Relaxed structures from a DFT study of a neutral O atom on N's site in H-covered GaN(000-1)

They can include metastable forms and reference structures, such as a clean host or a free molecule. Learned potentials proposed many of the starting structures, and made any amorphous part.

A slab (Ga60H27N62O), relaxed in r2SCAN+rVV10 with the first 45 atoms held:
150
Lattice="11.0051 0 0 -5.5026 9.5307 0 0 0 27.5" pbc="T T F"
H 3.243 0.852 6
H 8.646 2.382 6
H -0.883 3.12 6
H -2.26 4.028 6
H 3.143 5.559 6
H 4.619 6.297 6
H 3.243 7.205 6
H -2.359 8.736 6
H -0.883 9.474 6
N 3.668 0 6.337
N -1.834 3.177 6.337
N 3.668 6.354 6.337
H 9.171 0 6.707
H 0.917 1.588 6.707
H 6.42 1.588 6.707
H 3.668 3.177 6.707
H 0.917 4.765 6.707
H 6.42 4.765 6.707
H -1.834 6.354 6.707
H -4.585 7.942 6.707
H 0.917 7.942 6.707
Ga 3.668 0 8.277
Ga 9.171 0 8.277
Ga 0.917 1.588 8.277
Ga 6.42 1.588 8.277
Ga -1.834 3.177 8.277
Ga 3.668 3.177 8.277
Ga 0.917 4.765 8.277
Ga 6.42 4.765 8.277
Ga -1.834 6.354 8.277
Ga 3.668 6.354 8.277
Ga -4.585 7.942 8.277
Ga 0.917 7.942 8.277
N 1.834 0 8.915
N 7.337 0 8.915
N -0.917 1.588 8.915
N 4.586 1.588 8.915
N 1.834 3.177 8.915
N 7.337 3.177 8.915
N -0.917 4.765 8.915
N 4.585 4.765 8.915
N -3.668 6.354 8.915
N 1.834 6.354 8.915
N -0.917 7.942 8.915
N 4.585 7.942 8.915
Ga 1.834 3.177 10.85
Ga 1.837 0 10.862
Ga 7.336 0 10.85
Ga -0.919 1.591 10.863
Ga 4.585 1.586 10.863
Ga 7.339 3.177 10.862
Ga -0.919 4.763 10.863
Ga 4.584 4.768 10.863
Ga -3.669 6.354 10.85
Ga 1.837 6.354 10.862
Ga -0.918 7.944 10.862
Ga 4.584 7.94 10.862
N 3.668 0 11.511
N 9.172 0 11.505
N 0.917 1.588 11.507
N 6.419 1.589 11.507
N -1.835 3.177 11.512
N 3.669 3.177 11.506
N 0.917 4.766 11.507
N 6.419 4.764 11.507
N -1.833 6.354 11.505
N 3.668 6.354 11.511
N -4.586 7.943 11.506
N 0.917 7.941 11.506
Ga 0.918 1.586 13.449
Ga 6.422 1.591 13.449
Ga 3.669 3.177 13.446
Ga 0.918 4.768 13.449
Ga 6.422 4.763 13.449
Ga -1.835 6.355 13.446
Ga -4.585 7.943 13.449
Ga 0.918 7.942 13.449
Ga 3.668 9.53 13.446
Ga 9.167 3.177 13.453
Ga 3.667 6.356 13.452
Ga -1.835 9.529 13.452
N 1.834 0 14.103
N 7.338 0 14.098
N -0.917 1.588 14.096
N 4.585 1.589 14.096
N 1.835 3.177 14.101
N 7.336 3.177 14.108
N -0.917 4.767 14.096
N 4.585 4.765 14.096
N -3.667 6.354 14.098
N 1.834 6.355 14.103
N -0.917 7.941 14.099
N 4.586 7.944 14.099
Ga 7.327 -0.001 16.039
Ga 4.595 1.57 16.031
Ga 10.081 1.597 16.031
Ga 1.825 3.177 16.036
Ga -0.924 4.756 16.032
Ga 4.595 4.783 16.031
Ga 1.84 6.363 16.046
Ga 7.327 6.354 16.04
Ga -0.91 7.946 16.04
Ga 4.593 7.937 16.04
Ga -3.663 9.521 16.047
Ga 7.332 3.177 16.058
N 9.171 0.001 16.699
N 0.913 1.595 16.693
N 6.414 1.58 16.702
N -1.828 3.176 16.697
N 3.667 3.176 16.692
N 0.913 4.758 16.693
N 6.413 4.773 16.702
N -1.834 6.352 16.699
N 3.676 6.355 16.697
N 0.915 7.947 16.704
N 6.417 7.937 16.704
N -1.827 9.529 16.697
Ga 0.904 1.43 18.612
Ga 3.768 3.178 18.582
Ga 0.904 4.925 18.612
Ga -1.844 6.361 18.618
Ga 3.66 9.525 18.618
Ga 6.469 1.649 18.661
Ga 9.093 3.178 18.653
Ga 6.468 4.706 18.661
Ga 3.598 6.36 18.652
Ga 0.953 7.891 18.663
Ga -4.549 7.994 18.663
Ga -1.905 9.526 18.651
N -0.912 1.597 19.243
N 4.584 1.581 19.249
O 1.838 3.178 19.243
N -0.913 4.759 19.242
N 4.583 4.774 19.25
N -0.916 7.946 19.244
N 4.587 7.941 19.244
N 7.335 0.001 19.253
N 7.337 3.178 19.293
N 1.841 6.357 19.307
N 7.334 6.354 19.253
N -3.662 9.529 19.306
H 1.851 3.178 20.226
H 7.355 0.002 20.274
H -0.906 1.575 20.264
H 4.572 1.61 20.27
H 4.571 4.746 20.271
H -0.907 4.78 20.264
H -3.652 6.353 20.274
H -0.929 7.933 20.265
H 4.574 7.954 20.265

A slab (Ga60H27N62O), relaxed in r2SCAN+rVV10 with the first 45 atoms held:
150
Lattice="11.0051 0 0 -5.5026 9.5307 0 0 0 27.5" pbc="T T F"
H 3.243 0.852 6
H 8.646 2.382 6
H -0.883 3.12 6
H -2.26 4.028 6
H 3.143 5.559 6
H 4.619 6.297 6
H 3.243 7.205 6
H -2.359 8.736 6
H -0.883 9.474 6
N 3.668 0 6.337
N -1.834 3.177 6.337
N 3.668 6.354 6.337
H 9.171 0 6.707
H 0.917 1.588 6.707
H 6.42 1.588 6.707
H 3.668 3.177 6.707
H 0.917 4.765 6.707
H 6.42 4.765 6.707
H -1.834 6.354 6.707
H -4.585 7.942 6.707
H 0.917 7.942 6.707
Ga 3.668 0 8.277
Ga 9.171 0 8.277
Ga 0.917 1.588 8.277
Ga 6.42 1.588 8.277
Ga -1.834 3.177 8.277
Ga 3.668 3.177 8.277
Ga 0.917 4.765 8.277
Ga 6.42 4.765 8.277
Ga -1.834 6.354 8.277
Ga 3.668 6.354 8.277
Ga -4.585 7.942 8.277
Ga 0.917 7.942 8.277
N 1.834 0 8.915
N 7.337 0 8.915
N -0.917 1.588 8.915
N 4.586 1.588 8.915
N 1.834 3.177 8.915
N 7.337 3.177 8.915
N -0.917 4.765 8.915
N 4.585 4.765 8.915
N -3.668 6.354 8.915
N 1.834 6.354 8.915
N -0.917 7.942 8.915
N 4.585 7.942 8.915
Ga 1.837 0 10.862
Ga 7.336 0 10.851
Ga -0.92 1.592 10.863
Ga 4.585 1.586 10.862
Ga 1.834 3.178 10.851
Ga 7.339 3.177 10.863
Ga -0.918 4.763 10.863
Ga 4.585 4.768 10.863
Ga -3.669 6.352 10.85
Ga 1.837 6.354 10.862
Ga -0.917 7.944 10.863
Ga 4.583 7.939 10.863
N 3.668 0 11.51
N 9.171 0 11.505
N 0.917 1.588 11.505
N 6.419 1.589 11.507
N -1.835 3.177 11.514
N 3.669 3.177 11.504
N 0.916 4.767 11.507
N 6.419 4.764 11.507
N -1.834 6.354 11.505
N 3.667 6.353 11.513
N -4.586 7.943 11.505
N 0.917 7.941 11.507
Ga 9.169 0 13.446
Ga 0.916 1.59 13.444
Ga 6.422 1.591 13.45
Ga 3.669 3.178 13.445
Ga -1.834 6.353 13.445
Ga -4.586 7.942 13.445
Ga 3.669 0 13.451
Ga 9.168 3.178 13.456
Ga 0.918 4.769 13.451
Ga 6.42 4.761 13.452
Ga 3.665 6.353 13.456
Ga 0.92 7.94 13.451
N 1.834 0 14.098
N 7.337 0.001 14.099
N -0.917 1.587 14.097
N 4.585 1.59 14.097
N 1.835 3.177 14.095
N 7.336 3.177 14.111
N -0.917 4.767 14.1
N 4.585 4.765 14.101
N -3.667 6.355 14.096
N 1.834 6.354 14.111
N -0.918 7.942 14.097
N 4.586 7.944 14.097
Ga 1.833 0 16.032
Ga 7.323 0 16.04
Ga 4.595 1.591 16.034
Ga 10.082 1.595 16.033
Ga 1.831 3.186 16.031
Ga -0.911 4.754 16.041
Ga 4.592 4.776 16.041
Ga 7.335 6.345 16.031
Ga -0.909 7.94 16.033
Ga 4.579 7.936 16.033
Ga 7.336 3.176 16.062
Ga 1.834 6.354 16.064
N 3.668 -0.001 16.691
N 9.169 0 16.699
N 0.917 1.588 16.691
N 6.411 1.581 16.705
N -1.825 3.173 16.703
N 3.669 3.178 16.699
N 0.915 4.755 16.704
N 6.417 4.775 16.703
N -1.834 6.352 16.699
N 3.678 6.357 16.704
N -4.586 7.942 16.691
N 0.909 7.949 16.704
Ga 3.669 0.001 18.608
Ga 9.158 0 18.618
Ga 0.917 1.59 18.609
Ga 3.675 3.19 18.618
Ga -1.828 6.342 18.618
Ga -4.585 7.944 18.609
Ga 6.459 1.656 18.665
Ga 9.094 3.178 18.661
Ga 6.458 4.699 18.661
Ga 0.956 4.833 18.662
Ga 3.591 6.355 18.662
Ga 0.955 7.876 18.663
O 1.835 0.001 19.147
N 7.328 0.001 19.249
N -0.912 4.758 19.248
N 4.591 4.775 19.248
N -0.902 1.578 19.252
N 4.568 1.583 19.252
N 1.838 3.159 19.252
N 7.337 3.179 19.3
N -3.665 6.374 19.251
N 1.835 6.355 19.3
N -0.934 7.949 19.252
N 4.601 7.955 19.252
H 7.35 0 20.271
H -0.91 1.576 20.274
H 4.566 1.59 20.274
H 1.844 3.163 20.274
H -0.923 4.775 20.27
H 4.581 4.756 20.27
H -3.659 6.369 20.273
H -0.934 7.943 20.273
H 4.593 7.959 20.274

A slab (Ga60H27N62O), relaxed in r2SCAN+rVV10 with the first 45 atoms held:
150
Lattice="11.0051 0 0 -5.5026 9.5307 0 0 0 27.5" pbc="T T F"
H 3.243 0.852 6
H 8.646 2.382 6
H -0.883 3.12 6
H -2.26 4.028 6
H 3.143 5.559 6
H 4.619 6.297 6
H 3.243 7.205 6
H -2.359 8.736 6
H -0.883 9.474 6
N 3.668 0 6.337
N -1.834 3.177 6.337
N 3.668 6.354 6.337
H 9.171 0 6.707
H 0.917 1.588 6.707
H 6.42 1.588 6.707
H 3.668 3.177 6.707
H 0.917 4.765 6.707
H 6.42 4.765 6.707
H -1.834 6.354 6.707
H -4.585 7.942 6.707
H 0.917 7.942 6.707
Ga 3.668 0 8.277
Ga 9.171 0 8.277
Ga 0.917 1.588 8.277
Ga 6.42 1.588 8.277
Ga -1.834 3.177 8.277
Ga 3.668 3.177 8.277
Ga 0.917 4.765 8.277
Ga 6.42 4.765 8.277
Ga -1.834 6.354 8.277
Ga 3.668 6.354 8.277
Ga -4.585 7.942 8.277
Ga 0.917 7.942 8.277
N 1.834 0 8.915
N 7.337 0 8.915
N -0.917 1.588 8.915
N 4.586 1.588 8.915
N 1.834 3.177 8.915
N 7.337 3.177 8.915
N -0.917 4.765 8.915
N 4.585 4.765 8.915
N -3.668 6.354 8.915
N 1.834 6.354 8.915
N -0.917 7.942 8.915
N 4.585 7.942 8.915
Ga 1.834 3.177 10.849
Ga 7.336 0 10.85
Ga -0.919 1.591 10.861
Ga 4.585 1.585 10.862
Ga 7.338 3.177 10.862
Ga -0.919 4.763 10.862
Ga 4.585 4.768 10.862
Ga -3.669 6.353 10.851
Ga 1.837 6.354 10.862
Ga -0.918 7.944 10.863
Ga 4.584 7.939 10.862
Ga -3.665 9.53 10.861
N 3.666 0 11.514
N 9.172 0.001 11.505
N 0.917 1.587 11.509
N 6.419 1.589 11.507
N -1.834 3.176 11.513
N 3.668 3.176 11.505
N 0.917 4.765 11.507
N 6.419 4.764 11.508
N -1.833 6.354 11.505
N 3.668 6.353 11.513
N -4.585 7.944 11.508
N 0.917 7.941 11.508
Ga 0.919 1.586 13.446
Ga 3.675 3.176 13.444
Ga 0.914 4.773 13.447
Ga -1.836 6.357 13.446
Ga 6.417 7.941 13.449
Ga 3.666 9.525 13.444
Ga 3.672 0.002 13.454
Ga 6.425 1.591 13.45
Ga -1.838 3.184 13.452
Ga 6.421 4.763 13.452
Ga 3.664 6.351 13.455
Ga 0.919 7.94 13.452
N 1.831 0.006 14.119
N 7.34 0 14.1
N -0.911 1.587 14.104
N 4.588 1.591 14.097
N 1.832 3.172 14.102
N 7.339 3.177 14.11
N -0.918 4.769 14.097
N 4.584 4.762 14.101
N -3.668 6.356 14.098
N 1.833 6.352 14.11
N -0.918 7.943 14.1
N 4.584 7.942 14.097
Ga 4.599 1.581 16.036
Ga 10.022 1.595 16.021
Ga 1.86 3.237 16.019
Ga -0.917 4.764 16.037
Ga 4.595 4.776 16.043
Ga 7.328 6.345 16.04
Ga -0.906 7.945 16.041
Ga 4.585 7.927 16.036
Ga -3.635 9.471 16.048
Ga 1.819 9.528 16.042
Ga 7.331 3.179 16.063
Ga 1.834 6.359 16.063
N 3.676 0.007 16.699
N 9.182 -0.001 16.701
O 0.908 1.603 16.702
N 6.418 1.581 16.701
N -1.816 3.177 16.702
N 3.661 3.166 16.701
N 0.907 4.748 16.703
N 6.414 4.772 16.705
N -1.836 6.355 16.698
N 3.675 6.351 16.701
N 0.914 7.949 16.704
N 6.409 7.939 16.7
Ga 3.677 3.179 18.625
Ga -1.836 6.357 18.621
Ga 3.662 9.524 18.625
Ga 3.613 0.003 18.66
Ga 6.459 1.654 18.664
Ga 9.092 3.189 18.666
Ga 6.456 4.703 18.669
Ga 0.947 4.84 18.666
Ga 3.592 6.352 18.664
Ga 0.954 7.88 18.669
Ga -4.56 7.992 18.66
Ga 0.952 1.529 18.759
N 7.334 0.002 19.247
N -0.92 1.594 19.237
N 4.589 1.588 19.246
N 1.831 3.183 19.238
N -0.917 4.766 19.245
N 4.586 4.77 19.246
N 7.333 6.356 19.246
N -0.917 7.947 19.245
N 4.585 7.94 19.246
N -3.666 9.527 19.245
N 7.337 3.178 19.293
N 1.834 6.355 19.293
H 7.354 0.003 20.268
H 4.584 1.603 20.267
H 10.058 1.583 20.261
H 1.855 3.201 20.261
H -0.928 4.785 20.266
H 4.575 4.753 20.268
H -3.653 6.358 20.267
H -0.928 7.931 20.267
H 4.574 7.951 20.268

A slab (Ga60H27N62O), relaxed in r2SCAN+rVV10 with the first 45 atoms held:
150
Lattice="11.0051 0 0 -5.5026 9.5307 0 0 0 27.5" pbc="T T F"
H 3.243 0.852 6
H 8.646 2.382 6
H -0.883 3.12 6
H -2.26 4.028 6
H 3.143 5.559 6
H 4.619 6.297 6
H 3.243 7.205 6
H -2.359 8.736 6
H -0.883 9.474 6
N 3.668 0 6.337
N -1.834 3.177 6.337
N 3.668 6.354 6.337
H 9.171 0 6.707
H 0.917 1.588 6.707
H 6.42 1.588 6.707
H 3.668 3.177 6.707
H 0.917 4.765 6.707
H 6.42 4.765 6.707
H -1.834 6.354 6.707
H -4.585 7.942 6.707
H 0.917 7.942 6.707
Ga 3.668 0 8.277
Ga 9.171 0 8.277
Ga 0.917 1.588 8.277
Ga 6.42 1.588 8.277
Ga -1.834 3.177 8.277
Ga 3.668 3.177 8.277
Ga 0.917 4.765 8.277
Ga 6.42 4.765 8.277
Ga -1.834 6.354 8.277
Ga 3.668 6.354 8.277
Ga -4.585 7.942 8.277
Ga 0.917 7.942 8.277
N 1.834 0 8.915
N 7.337 0 8.915
N -0.917 1.588 8.915
N 4.586 1.588 8.915
N 1.834 3.177 8.915
N 7.337 3.177 8.915
N -0.917 4.765 8.915
N 4.585 4.765 8.915
N -3.668 6.354 8.915
N 1.834 6.354 8.915
N -0.917 7.942 8.915
N 4.585 7.942 8.915
Ga 1.833 3.177 10.849
Ga 1.836 -0.001 10.862
Ga 7.337 -0.001 10.85
Ga -0.919 1.591 10.863
Ga 4.585 1.585 10.861
Ga 7.34 3.177 10.862
Ga -0.919 4.763 10.863
Ga 4.585 4.768 10.861
Ga -3.668 6.354 10.85
Ga 1.836 6.354 10.862
Ga -0.918 7.944 10.863
Ga 4.585 7.94 10.863
N 3.668 0 11.513
N 9.172 0 11.506
N 0.917 1.588 11.507
N 6.418 1.589 11.507
N -1.835 3.177 11.513
N 3.669 3.177 11.508
N 0.917 4.766 11.507
N 6.418 4.764 11.507
N -1.833 6.353 11.506
N 3.668 6.353 11.513
N -4.586 7.943 11.507
N 0.916 7.941 11.507
Ga 9.171 0 13.449
Ga 0.916 1.579 13.447
Ga 6.428 1.592 13.447
Ga 3.669 3.177 13.444
Ga 0.916 4.775 13.447
Ga 6.428 4.762 13.447
Ga -1.834 6.354 13.449
Ga -1.833 3.177 13.456
Ga 3.661 6.359 13.452
Ga -4.586 7.941 13.451
Ga 0.916 7.944 13.451
Ga -1.842 9.525 13.452
N 7.337 0.002 14.1
N -0.915 1.587 14.101
N 4.583 1.595 14.104
N 1.841 3.177 14.102
N 7.339 3.177 14.107
N -0.915 4.767 14.101
N 4.583 4.76 14.104
N -3.668 6.352 14.1
N 1.833 6.356 14.107
N -0.918 7.943 14.101
N 4.584 7.942 14.102
N -3.67 9.529 14.107
Ga 4.628 1.513 16.02
Ga -0.92 1.593 16.044
Ga 1.747 3.176 16.018
Ga -0.92 4.76 16.044
Ga 4.628 4.839 16.02
Ga 7.333 6.358 16.043
Ga -0.912 7.942 16.044
Ga 4.591 7.941 16.044
Ga 1.831 9.525 16.043
Ga 7.344 3.176 16.057
Ga 1.83 6.36 16.057
Ga -3.673 9.523 16.057
N 3.67 0.005 16.703
N 0.921 1.593 16.703
N 6.413 1.588 16.703
N -1.825 3.176 16.701
O 3.668 3.176 16.719
N 0.92 4.759 16.703
N 6.413 4.764 16.703
N 3.671 6.347 16.703
N -1.835 6.353 16.703
N 6.414 7.932 16.702
N 0.912 7.95 16.702
N 3.668 9.53 16.703
Ga 9.171 0 18.627
Ga -1.834 6.354 18.627
Ga 0.949 1.516 18.667
Ga 6.467 1.652 18.667
Ga 3.668 3.177 18.686
Ga 9.101 3.177 18.665
Ga 6.467 4.702 18.667
Ga 0.948 4.838 18.667
Ga 3.59 6.363 18.667
Ga 0.953 7.881 18.666
Ga -4.55 8.003 18.666
Ga -1.913 9.521 18.667
N 7.333 0.001 19.247
N -0.915 1.592 19.247
N 4.589 1.583 19.231
N 1.828 3.177 19.232
N -0.915 4.763 19.246
N 4.589 4.771 19.232
N 7.333 6.354 19.247
N -0.915 7.946 19.247
N 4.587 7.939 19.247
N 7.339 3.177 19.293
N 1.833 6.356 19.293
N -3.669 9.529 19.293
H 7.351 0.001 20.268
H 4.581 1.597 20.255
H 10.082 1.576 20.268
H 1.844 3.177 20.255
H -0.923 4.778 20.268
H 4.581 4.757 20.256
H -3.655 6.353 20.268
H -0.925 7.931 20.268
H 4.578 7.954 20.268

A slab (Ga60H27N62O), relaxed in r2SCAN+rVV10 with the first 45 atoms held:
150
Lattice="11.0051 0 0 -5.5026 9.5307 0 0 0 27.5" pbc="T T F"
H 3.243 0.852 6
H 8.646 2.382 6
H -0.883 3.12 6
H -2.26 4.028 6
H 3.143 5.559 6
H 4.619 6.297 6
H 3.243 7.205 6
H -2.359 8.736 6
H -0.883 9.474 6
N 3.668 0 6.337
N -1.834 3.177 6.337
N 3.668 6.354 6.337
H 9.171 0 6.707
H 0.917 1.588 6.707
H 6.42 1.588 6.707
H 3.668 3.177 6.707
H 0.917 4.765 6.707
H 6.42 4.765 6.707
H -1.834 6.354 6.707
H -4.585 7.942 6.707
H 0.917 7.942 6.707
Ga 3.668 0 8.277
Ga 9.171 0 8.277
Ga 0.917 1.588 8.277
Ga 6.42 1.588 8.277
Ga -1.834 3.177 8.277
Ga 3.668 3.177 8.277
Ga 0.917 4.765 8.277
Ga 6.42 4.765 8.277
Ga -1.834 6.354 8.277
Ga 3.668 6.354 8.277
Ga -4.585 7.942 8.277
Ga 0.917 7.942 8.277
N 1.834 0 8.915
N 7.337 0 8.915
N -0.917 1.588 8.915
N 4.586 1.588 8.915
N 1.834 3.177 8.915
N 7.337 3.177 8.915
N -0.917 4.765 8.915
N 4.585 4.765 8.915
N -3.668 6.354 8.915
N 1.834 6.354 8.915
N -0.917 7.942 8.915
N 4.585 7.942 8.915
Ga 1.833 3.176 10.847
Ga 7.336 0 10.852
Ga 4.586 1.579 10.861
Ga 10.08 1.592 10.861
Ga 7.335 3.177 10.863
Ga -0.925 4.761 10.861
Ga 4.586 4.774 10.861
Ga -3.669 6.353 10.852
Ga 1.841 6.359 10.86
Ga -0.917 7.941 10.863
Ga 4.586 7.942 10.863
Ga -3.661 9.525 10.86
N 9.173 0.001 11.508
N 0.919 1.592 11.513
N 6.417 1.589 11.51
N 3.663 3.176 11.511
N 9.168 3.176 11.512
N 0.92 4.761 11.513
N 6.417 4.764 11.51
N -1.832 6.351 11.507
N 3.669 6.355 11.512
N -4.585 7.945 11.51
N 0.918 7.938 11.51
N -1.834 9.528 11.512
Ga 0.883 1.524 13.435
Ga 3.74 3.177 13.431
Ga 0.883 4.83 13.435
Ga 6.427 1.588 13.457
Ga 9.161 3.177 13.456
Ga 6.427 4.766 13.456
Ga -1.839 6.358 13.453
Ga 3.67 6.361 13.456
Ga 0.918 7.947 13.456
Ga 6.421 7.938 13.457
Ga -1.833 9.524 13.456
Ga 3.664 9.527 13.453
N 1.84 0.008 14.113
N 7.338 0 14.102
N -0.913 1.596 14.103
N 4.576 1.589 14.103
O 1.836 3.178 14.098
N 7.334 3.177 14.11
N -0.913 4.759 14.103
N 4.576 4.765 14.103
N 1.84 6.347 14.113
N -3.667 6.354 14.102
N -0.916 7.939 14.101
N 4.587 7.946 14.101
Ga 7.327 0 16.052
Ga -0.921 1.597 16.054
Ga 4.594 1.572 16.054
Ga 1.825 3.176 16.125
Ga 7.334 3.177 16.071
Ga -0.921 4.756 16.054
Ga 4.594 4.781 16.054
Ga 1.839 6.361 16.075
Ga 7.327 6.353 16.052
Ga -0.911 7.947 16.05
Ga 4.592 7.936 16.05
Ga -3.663 9.523 16.075
N 9.171 0 16.698
N 0.913 1.594 16.686
N 6.415 1.581 16.7
N -1.828 3.176 16.7
N 3.668 3.176 16.686
N 0.913 4.759 16.686
N 6.415 4.771 16.701
N -1.834 6.353 16.698
N 3.678 6.355 16.7
N 0.913 7.949 16.7
N 6.416 7.935 16.7
N -1.825 9.528 16.7
Ga 3.675 3.177 18.625
Ga -1.835 6.355 18.623
Ga 3.668 9.529 18.623
Ga 0.951 1.52 18.669
Ga 6.459 1.652 18.666
Ga 9.096 3.177 18.667
Ga 6.459 4.702 18.667
Ga 0.951 4.834 18.669
Ga 3.597 6.356 18.667
Ga 0.953 7.881 18.666
Ga -4.55 8.004 18.666
Ga -1.906 9.529 18.667
N 7.334 0 19.244
N -0.915 1.591 19.242
N 4.588 1.586 19.242
N 1.832 3.177 19.232
N -0.915 4.763 19.242
N 4.588 4.768 19.242
N 7.334 6.354 19.244
N -0.915 7.945 19.245
N 4.587 7.94 19.245
N 1.835 -0.001 19.286
N 7.337 3.177 19.293
N 1.835 6.355 19.286
H 7.354 0 20.265
H 4.578 1.604 20.263
H 10.081 1.574 20.263
H 1.851 3.177 20.254
H 4.577 4.75 20.264
H -0.924 4.78 20.263
H -3.651 6.354 20.265
H -0.925 7.928 20.266
H 4.578 7.957 20.267

A slab (Ga60H27N62O), relaxed in r2SCAN+rVV10 with the first 45 atoms held:
150
Lattice="11.0051 0 0 -5.5026 9.5307 0 0 0 27.5" pbc="T T F"
H 3.243 0.852 6
H 8.646 2.382 6
H -0.883 3.12 6
H -2.26 4.028 6
H 3.143 5.559 6
H 4.619 6.297 6
H 3.243 7.205 6
H -2.359 8.736 6
H -0.883 9.474 6
N 3.668 0 6.337
N -1.834 3.177 6.337
N 3.668 6.354 6.337
H 9.171 0 6.707
H 0.917 1.588 6.707
H 6.42 1.588 6.707
H 3.668 3.177 6.707
H 0.917 4.765 6.707
H 6.42 4.765 6.707
H -1.834 6.354 6.707
H -4.585 7.942 6.707
H 0.917 7.942 6.707
Ga 3.668 0 8.277
Ga 9.171 0 8.277
Ga 0.917 1.588 8.277
Ga 6.42 1.588 8.277
Ga -1.834 3.177 8.277
Ga 3.668 3.177 8.277
Ga 0.917 4.765 8.277
Ga 6.42 4.765 8.277
Ga -1.834 6.354 8.277
Ga 3.668 6.354 8.277
Ga -4.585 7.942 8.277
Ga 0.917 7.942 8.277
N 1.834 0 8.915
N 7.337 0 8.915
N -0.917 1.588 8.915
N 4.586 1.588 8.915
N 1.834 3.177 8.915
N 7.337 3.177 8.915
N -0.917 4.765 8.915
N 4.585 4.765 8.915
N -3.668 6.354 8.915
N 1.834 6.354 8.915
N -0.917 7.942 8.915
N 4.585 7.942 8.915
Ga 1.838 3.182 10.849
Ga -3.664 6.348 10.849
Ga 1.837 0 10.858
Ga 7.333 0 10.851
Ga 4.586 1.592 10.861
Ga 10.08 1.589 10.861
Ga 7.339 3.176 10.864
Ga -0.917 4.759 10.863
Ga 4.586 4.771 10.863
Ga 1.837 6.353 10.864
Ga -0.916 7.938 10.861
Ga 4.577 7.941 10.861
N 3.661 -0.001 11.519
N 9.17 -0.001 11.504
N 0.92 1.581 11.513
N 6.417 1.589 11.509
N -1.834 3.174 11.515
N 3.67 3.178 11.504
N 0.918 4.764 11.509
N 6.42 4.766 11.509
N -1.832 6.351 11.504
N 3.669 6.355 11.515
N -4.583 7.948 11.513
N 0.914 7.94 11.509
Ga 3.735 0 13.441
Ga 9.163 0 13.447
Ga 0.884 1.647 13.435
Ga 3.673 3.185 13.447
Ga -1.83 6.347 13.447
Ga 6.387 7.885 13.435
Ga 6.427 1.593 13.456
Ga 9.164 3.181 13.462
Ga 0.918 4.774 13.456
Ga 6.421 4.758 13.456
Ga 3.661 6.351 13.462
Ga 0.924 7.938 13.456
O 1.835 0.001 14.109
N 7.336 0.001 14.1
N 4.576 1.592 14.102
N 10.092 1.579 14.102
N 1.842 3.17 14.101
N 7.336 3.178 14.113
N -0.916 4.765 14.101
N 4.587 4.767 14.101
N -3.661 6.362 14.101
N 1.834 6.354 14.113
N -0.926 7.94 14.102
N 4.59 7.953 14.102
Ga 7.325 0 16.05
Ga -0.922 1.595 16.053
Ga 4.595 1.589 16.053
Ga 1.83 3.185 16.052
Ga 7.337 3.177 16.074
Ga -0.911 4.755 16.051
Ga 4.592 4.775 16.051
Ga 7.333 6.345 16.052
Ga 1.834 6.353 16.074
Ga -0.908 7.941 16.053
Ga 4.581 7.935 16.053
Ga 1.834 0 16.165
N 3.681 -0.001 16.686
N 9.169 -0.001 16.699
N 0.911 1.598 16.686
N 6.415 1.581 16.701
N -1.826 3.176 16.7
N 3.669 3.178 16.699
N 0.913 4.757 16.701
N 6.416 4.773 16.7
N -1.834 6.352 16.699
N 3.677 6.354 16.7
N 0.913 7.949 16.7
N 6.414 7.931 16.686
Ga 9.169 0 18.624
Ga 3.67 3.179 18.624
Ga -1.833 6.352 18.624
Ga 3.606 0 18.67
Ga 0.949 1.534 18.67
Ga 6.459 1.652 18.666
Ga 9.096 3.179 18.666
Ga 6.456 4.7 18.666
Ga 0.953 4.831 18.666
Ga 3.594 6.352 18.666
Ga 0.957 7.878 18.666
Ga -4.554 7.996 18.67
N 7.334 0 19.246
N -0.916 1.592 19.243
N 4.588 1.587 19.244
N 1.832 3.178 19.244
N -0.915 4.762 19.245
N 4.588 4.769 19.245
N 7.335 6.353 19.244
N -0.914 7.944 19.243
N 4.586 7.94 19.244
N 1.835 0 19.256
N 7.337 3.177 19.292
N 1.835 6.354 19.292
H 7.353 0 20.267
H 4.58 1.604 20.265
H 10.078 1.576 20.265
H 1.851 3.179 20.265
H -0.925 4.779 20.266
H 4.578 4.752 20.267
H -3.652 6.351 20.265
H -0.923 7.928 20.265
H 4.576 7.955 20.265
